Relaxed structures from a DFT study of an O vacancy near the interface of amorphous Al2O3 on amorphous InGaZnO4

They can include metastable forms and reference structures, such as a clean host or a free molecule. Learned potentials proposed many of the starting structures, and made any amorphous part.

A periodic cell (Al104Ga40In40O315Zn40, charge +1, net moment 1 μB), relaxed in HSE06:
539
Lattice="11 11 0 -11 11 0 0 0 25.6374" pbc="T T T"
O -3.447 9.448 0.223
O 7.563 9.451 0.186
O 0.269 9.886 0.193
O 0.257 20.887 0.18
Ga -2.705 3.733 0.275
Ga -2.71 14.702 0.297
In 2.567 3.938 0.482
In 2.563 14.901 0.455
O -5.329 7.178 0.646
O 5.678 7.186 0.608
Zn -4.081 11.236 0.569
Zn 6.908 11.217 0.625
Zn -7.471 11.572 0.636
Zn 3.539 11.522 0.652
In -1.59 9.04 0.976
Ga -5.306 16.318 1.033
Ga 5.671 16.274 1.05
In 3.536 18.43 1.03
In -1.608 20.054 1.001
O -2.028 5.299 1.07
In -0.069 6.111 1.13
In 3.57 7.496 1.054
O 1.377 7.678 1.08
O 5.816 14.197 1.15
O -2.03 16.273 1.052
In -0.064 17.106 1.121
O 1.377 18.691 1.094
O -5.124 14.188 1.182
O 3.843 5.357 1.305
O 3.817 16.346 1.257
O -1.938 2.647 1.575
Zn -0.042 2.851 1.588
O 3.339 9.777 1.561
O -7.702 9.865 1.579
O 3.044 13.183 1.625
O -1.959 13.63 1.638
Zn -0.042 13.876 1.584
O 0.406 0.926 1.691
O 0.387 11.951 1.674
O -7.898 13.2 1.695
Zn -9.576 9.619 1.774
Zn 1.462 9.601 1.782
O 0.921 4.418 2.171
O 0.893 15.454 2.168
O -5.114 11.278 2.324
O 5.804 11.256 2.302
O 8.805 10.532 2.433
O -1.378 7.525 2.475
O -2.148 10.494 2.466
Ga 5.794 13.082 2.546
O -1.35 18.5 2.469
Ga -5.193 13.089 2.574
O -4.656 5.54 2.84
O -4.62 16.569 2.811
Zn -2.588 5.781 2.927
Zn -2.577 16.768 2.898
Ga -0.587 11.267 3.034
Ga 10.36 11.267 3.042
O -6.768 7.661 3.053
O 4.287 7.66 3.068
In -6.769 9.781 3.384
In 4.251 9.85 3.449
Ga 2.827 13.006 3.424
Zn -2.163 2.834 3.488
O 0.427 9.707 3.459
Ga -8.139 13.07 3.477
Zn -2.08 13.822 3.547
O 0.426 20.709 3.469
O 1.046 6.741 3.626
O 1.074 17.708 3.687
O 7.153 13.021 3.785
Ga 1.294 4.9 3.924
Ga -0.279 7.973 3.89
O -3.808 12.977 3.92
O 4.586 13.634 3.866
O -6.354 13.716 3.938
Zn -6.093 15.766 3.873
Ga 1.341 15.859 3.947
Ga -0.273 18.944 3.9
In -3.618 10.774 3.953
Zn 4.988 15.625 3.975
In 7.34 10.874 4.069
O 2.887 11.327 4.103
O -1.687 4.535 4.209
O -1.671 15.546 4.225
Zn 2.853 7.119 4.251
In -5.036 7.266 4.281
In 6.014 7.306 4.321
O -7.97 11.406 4.317
Zn 2.856 18.117 4.312
O -0.856 1.468 4.399
O -5.037 9.362 4.394
O 5.993 9.354 4.402
O 1.618 13.992 4.358
O 1.682 3.011 4.473
O 3.155 5.186 4.545
O -0.883 12.381 4.455
O 3.205 16.169 4.548
O -3.157 6.831 4.975
Zn 1.606 10.171 5.029
O -3.083 17.933 5.001
O 2.954 8.815 5.122
Zn -9.536 10.081 5.127
O -8.024 8.875 5.168
Ga -4.95 13.622 5.328
O 8.714 10.075 5.428
O -4.692 15.386 5.382
Ga 5.687 13.369 5.496
O 6.177 15.159 5.512
Zn -0.055 3.082 5.699
O -0.492 8.197 5.671
O -2.615 10.21 5.688
Zn 0.143 13.977 5.703
O -0.378 19.094 5.689
O 0.752 5.024 5.776
Zn -6.969 11.36 5.928
O 6.511 11.815 5.894
O 0.861 15.929 5.88
In -2.742 4.858 5.958
In -2.625 16.075 5.961
O -5.997 6.796 6.118
O 4.993 6.777 6.133
O -5.152 12.01 6.061
In 2.56 4.008 6.313
In 9.662 11.619 6.382
In 2.793 15.048 6.369
In -2.439 8.156 6.502
In -1.2 11.526 6.458
In -2.333 19.278 6.541
O 4.123 13.333 6.583
O -1.705 2.73 6.699
Zn 0.226 6.641 6.701
O -10.425 10.704 6.686
O 0.802 10.728 6.72
Zn 0.308 17.574 6.723
In 3.861 8.298 6.925
In -7.203 8.159 7.024
O -1.321 13.604 6.95
Zn 2.75 11.955 7.119
O 1.208 2.772 7.248
O 1.484 13.55 7.203
O -1.621 6.296 7.329
O -6.605 10.192 7.321
O 4.124 10.395 7.285
O -6.68 14.642 7.279
Zn -5.362 16.271 7.299
Zn -5.369 5.403 7.411
O -1.575 17.348 7.385
O 1.694 7.724 7.615
O 1.69 18.745 7.639
In -4.437 10.743 7.667
In 6.378 10.825 7.661
O -3.535 15.425 7.747
O -3.632 4.503 7.826
O -3.897 8.729 7.846
O 7.048 8.808 7.771
Ga 0.769 20.391 7.946
Ga 0.824 9.351 7.974
O 3.973 15.51 8.005
O 8.452 11.462 8.119
O -2.492 11.447 8.152
In -2.858 13.569 8.53
In 8.058 13.596 8.475
O 6.073 12.896 8.639
Ga 4.413 13.742 8.569
O -0.838 9.101 8.745
O -4.817 12.802 8.726
Ga -6.503 13.519 8.73
O -0.908 20.084 8.696
In 0.3 14.042 8.863
In 0.277 3.154 9.015
Zn -2.469 5.567 8.997
O 4.191 8.339 9.021
Zn -2.396 16.505 8.997
O -6.847 8.325 9.109
O 3.344 12.185 9.122
O 5.749 6.054 9.154
Ga -7.067 10.221 9.189
Ga 3.905 10.244 9.177
O -7.535 12.075 9.204
O -5.128 6.15 9.306
O -9.033 9.809 9.333
O 2 9.79 9.383
O -0.038 1.195 9.636
O -1.595 3.82 9.601
Zn 2.26 7.656 9.613
In 6.281 8.091 9.583
O 0.025 12.11 9.561
O -1.524 14.801 9.625
In -4.698 8.142 9.706
Zn 2.199 18.691 9.666
O -5.204 10.307 9.777
O 5.715 10.382 9.756
In 9.388 10.941 9.95
O 1.789 4.034 10.045
In -1.541 10.902 10.002
O 1.714 14.929 10.043
Zn -9.294 11.584 10.069
Ga -1.005 7.919 10.221
Zn 1.717 11.532 10.197
O -2.732 18.043 10.205
Ga -1.063 18.925 10.178
O -2.659 7.06 10.264
O -6.522 14.519 10.31
O 0.518 6.965 10.436
O 4.528 14.459 10.381
Ga 4.672 16.32 10.398
O 0.446 17.956 10.436
Ga 4.725 5.344 10.475
Zn 6.151 12.228 10.544
Zn -4.716 12.063 10.616
O -2.818 12.464 10.612
O 8.095 12.502 10.574
O 3.239 6.489 10.813
O 3.177 17.45 10.808
Ga 2.884 3.07 11.245
Ga 2.896 14.043 11.224
O -1.29 20.395 11.333
O -1.234 9.378 11.387
In 1.24 16.372 11.625
In -1.831 2.836 11.737
In 1.279 5.429 11.667
O -8.833 12.473 11.709
O 2.209 12.444 11.769
In -1.793 13.825 11.779
O -7.626 9.379 11.884
O 3.379 9.39 11.904
O -5.565 5.951 12.048
Zn -3.458 6.272 12.004
Ga -6.781 7.534 12.017
Ga 4.241 7.586 12.026
O -5.117 8.499 12.007
O 5.9 8.518 11.966
Zn -3.41 17.283 12.012
O -0.058 3.763 12.148
O 5.496 5.971 12.058
O -5.703 12.217 12.237
O 5.279 12.233 12.238
O -0.045 14.729 12.213
O -2.867 4.521 12.42
Zn 5 10.357 12.447
O -2.856 15.518 12.414
O 2.91 4.318 12.544
Zn -6.036 10.34 12.492
O 2.861 15.28 12.544
O -0.846 1.168 12.839
O -0.827 12.127 12.854
Ga 0.979 1.306 13.099
Ga 0.993 12.3 13.132
Ga -1.201 19.946 13.127
Ga -1.199 8.926 13.181
O -2.693 18.758 13.227
O -2.701 7.752 13.251
Ga -8.723 9.124 13.365
Ga 2.282 9.119 13.383
Zn 4.396 4.943 13.506
O 3.284 7.348 13.547
O 0.557 8.26 13.478
Zn 4.366 15.916 13.473
O 3.257 18.363 13.546
O 0.547 19.283 13.453
O 0.627 5.601 13.707
Ga -5.029 13.038 13.705
Ga 5.953 13.049 13.703
O 0.624 16.612 13.687
Ga -4.309 8.443 13.797
Ga 6.697 8.451 13.777
O -3.176 13.193 13.804
O 7.805 13.201 13.81
Al 0.002 3.997 13.913
O -9.454 10.782 13.94
O 1.546 10.765 13.963
O -5.096 14.84 14.016
O 5.888 14.848 14.031
Al 0.035 15.006 13.971
Al -3.236 4.071 14.085
O -4.749 10.198 14.1
O 6.259 10.2 14.087
Al -3.223 15.069 14.083
O 1.038 2.645 14.335
O 1.037 13.623 14.369
O 9.495 9.937 14.618
Al 0.655 6.975 14.721
O -1.496 9.924 14.669
Al 0.663 17.988 14.689
O -1.515 3.876 14.845
In -1.678 12.045 14.832
In 9.307 12.059 14.815
O -1.516 14.867 14.856
O -3.527 5.586 15.059
O -7.883 9.247 15.125
O 3.13 9.237 15.132
O -3.518 16.588 15.053
O -5.257 7.618 15.244
O 5.758 7.62 15.233
O 4.159 5.711 15.387
Al -7.343 7.521 15.353
Al 3.67 7.518 15.359
O -5.671 12.461 15.381
O 5.326 12.458 15.381
O 4.143 16.711 15.374
O -0.785 18.24 15.638
O -0.788 7.234 15.672
Al 1.976 10.446 15.7
Al -9.039 10.455 15.685
Al -4.812 10.941 15.698
Al 6.192 10.941 15.687
O 2.003 6.773 15.787
O 1.99 17.782 15.784
O 3.088 3.42 15.859
Al -5.16 5.693 15.853
O 3.088 14.42 15.87
Al -5.143 16.703 15.861
Al 1.403 2.55 16.108
Al 2.495 5.061 16.144
Al -2.362 6.493 16.087
Al 1.417 13.548 16.128
Al 2.489 16.066 16.136
Al -2.348 17.494 16.078
Al -1.159 19.978 16.09
Al -1.156 8.971 16.156
O -3.175 11.314 16.242
O 7.832 11.306 16.236
O -8.749 12.027 16.313
O 2.259 12.021 16.325
O 0.706 15.277 16.337
O -0.46 1.889 16.409
O 0.714 4.277 16.378
O -2.815 8.243 16.389
O 8.199 8.249 16.375
O 0.501 9.658 16.392
O -0.457 12.882 16.445
Al -6.391 13.767 16.428
Al 4.607 13.763 16.43
O 0.479 20.674 16.383
Al -1.149 3.583 16.678
Al -1.146 14.584 16.683
O -5.464 9.762 16.815
O 5.543 9.761 16.806
O -5.233 15.101 16.784
O 5.758 15.099 16.789
Al -4.493 8.221 16.949
Al 6.525 8.23 16.942
O -2.078 5.132 17.212
O -2.91 13.799 17.237
O 8.084 13.797 17.226
O -2.072 16.137 17.212
O -7.027 7.686 17.307
O 3.98 7.683 17.308
O -4.346 6.394 17.378
O -4.336 17.403 17.376
Al -3.707 4.301 17.632
Al -3.701 15.302 17.634
O -8.272 10.181 17.693
O 2.741 10.175 17.699
Al -3.094 12.154 17.79
Al 7.91 12.152 17.783
O 2.601 5.229 17.904
Al -6.809 9.33 17.858
Al 4.207 9.327 17.857
O -6.696 12.933 17.935
O 4.307 12.931 17.939
O 2.588 16.231 17.899
O 1.535 2.546 18.109
Al 1.005 9.582 18.097
O 1.542 13.554 18.107
Al 0.986 20.586 18.093
Al -8.36 12.063 18.155
Al 2.646 12.062 18.161
Al 2.749 17.898 18.349
Al 2.755 6.897 18.351
O -0.708 3.487 18.523
Al 1.127 4.325 18.501
O -0.83 9.08 18.504
O -0.698 14.495 18.523
Al 1.131 15.327 18.526
O -0.819 20.085 18.538
O 1.381 7.952 18.582
O 1.382 18.959 18.579
Al -0.103 1.795 18.71
O -4.269 8.494 18.73
O 6.74 8.5 18.722
O -4.509 11.54 18.659
O 6.496 11.538 18.655
Al -0.106 12.791 18.685
O 0.097 5.752 18.839
O 0.862 11.19 18.85
O -1.666 11.803 18.754
O 9.337 11.809 18.753
O 0.101 16.758 18.844
O -10.14 11.191 18.861
Al -1.544 5.041 19.207
Al -3.799 6.779 19.152
Al -1.541 16.048 19.206
Al -3.795 17.785 19.152
O -3.544 4.736 19.337
O -2.064 6.829 19.336
Al -0.311 7.425 19.257
O -3.541 15.738 19.336
O -2.062 17.832 19.337
Al -0.309 18.433 19.263
Al -5.883 12.508 19.477
Al 5.123 12.505 19.477
O -6.448 9.357 19.637
O 4.559 9.354 19.636
Al -1.516 10.284 19.635
Al 9.488 10.294 19.645
Al -4.618 9.971 19.795
Al 6.387 9.971 19.794
O -7.649 11.88 19.889
O 3.35 11.878 19.891
O 3.471 6.764 19.961
O 3.468 17.764 19.96
O 1.837 4.272 20.302
O 1.839 15.271 20.308
O -5.046 6.39 20.363
O 5.955 6.39 20.357
O 0.438 1.894 20.491
O -3 10.167 20.5
O 8.002 10.173 20.502
O 0.435 12.892 20.475
O -5.022 13.805 20.452
O 5.982 13.803 20.451
Al -6.147 7.769 20.743
Al 4.855 7.768 20.743
Al -10.036 11.179 20.737
Al 0.965 11.18 20.726
O 2.064 9.747 20.838
O -8.935 9.75 20.85
Al -4.852 15.623 20.777
Al 6.149 15.622 20.781
O -1.227 4.7 20.933
Al -7.25 10.461 20.945
Al 3.751 10.456 20.943
O -5.421 11.357 20.89
O 5.581 11.352 20.885
O -1.229 15.707 20.931
Al 2.938 5.468 21.023
O 0.108 7.457 20.982
Al 2.94 16.469 21.027
O 0.111 18.456 20.988
O -0.558 10.332 21.069
O -0.562 21.343 21.084
Al 1.302 3.031 21.438
Al 1.298 14.021 21.435
O -4.801 8.792 21.463
O 6.209 8.786 21.455
O 4.361 4.565 21.624
O 4.364 15.566 21.621
Al 1.667 8.155 21.746
Al 0.066 5.766 21.789
Al -4.408 12.672 21.804
Al 6.599 12.665 21.8
Al 0.069 16.765 21.79
Al 1.666 19.155 21.752
O -7.381 8.261 22.003
O 3.621 8.265 21.998
O 1.834 6.281 22.14
Al -3.406 9.623 22.126
Al 7.598 9.62 22.125
O 1.836 17.278 22.144
O -2.742 13.341 22.224
O 8.257 13.344 22.228
O -3.82 4.847 22.299
O -3.817 15.843 22.293
Al -2.132 4.195 22.374
Al -2.129 15.196 22.371
O 0.989 11.426 22.539
O 2.675 13.446 22.468
O -8.324 13.454 22.479
O 0.454 3.988 22.624
O -10.01 11.425 22.551
O 0.442 14.977 22.616
O -7.14 10.941 22.748
O 3.86 10.936 22.741
Al -0.395 10.206 22.855
Al 4.132 14.348 22.884
Al -6.872 14.361 22.901
Al -0.4 21.21 22.867
O -1.949 9.062 22.982
O 9.051 9.056 22.986
O -3.999 11.108 23.012
O 7.008 11.107 23.004
O -1.218 5.921 23.067
O -5.399 13.397 23.12
O 5.598 13.379 23.109
O -1.208 16.915 23.075
O 0.758 8.822 23.25
Al 2.459 11.849 23.282
Al -8.542 11.856 23.286
O 0.753 19.819 23.253
O 5.032 6.445 23.588
O -5.965 6.459 23.61
Al -6.855 7.92 23.622
Al 4.146 7.911 23.616
Al -4.427 5.749 23.702
Al -1.729 7.44 23.73
Al -5.653 10.835 23.707
Al 5.351 10.835 23.7
Al -4.429 16.742 23.692
Al -1.723 18.436 23.736
Al -2.303 12.708 23.829
Al 8.679 12.702 23.839
O -1.688 3.527 24.181
O -3.421 7.15 24.19
O -5.645 9.136 24.241
O 5.362 9.129 24.215
O -1.021 11.511 24.162
O 9.978 11.52 24.166
O -1.698 14.525 24.183
O -3.417 18.133 24.181
Al 0.095 3.918 24.306
Al 0.085 14.928 24.299
O -6.958 14.451 24.68
O 4.046 14.453 24.652
O 2.834 8.031 24.75
O 2.826 19.044 24.755
O -8.859 11.544 24.948
O 2.141 11.538 24.944
Al 1.045 8.361 24.974
Al 5.699 13.626 24.998
Al -5.287 13.654 25.002
Al 1.032 19.366 24.977
O -4.318 4.602 25.093
O -4.343 15.579 25.084
O 0.992 5.113 25.216
O -0.736 7.633 25.191
Al -4.467 8.197 25.18
Al 6.546 8.206 25.152
O -5.807 11.811 25.209
O 5.187 11.795 25.2
O -3.494 12.949 25.153
O 7.488 12.951 25.15
O 0.996 16.114 25.202
O -0.74 18.632 25.204
O 0.582 2.56 25.317
O 0.554 13.562 25.307
Al 0.423 0.726 25.455
Al 0.43 11.726 25.451
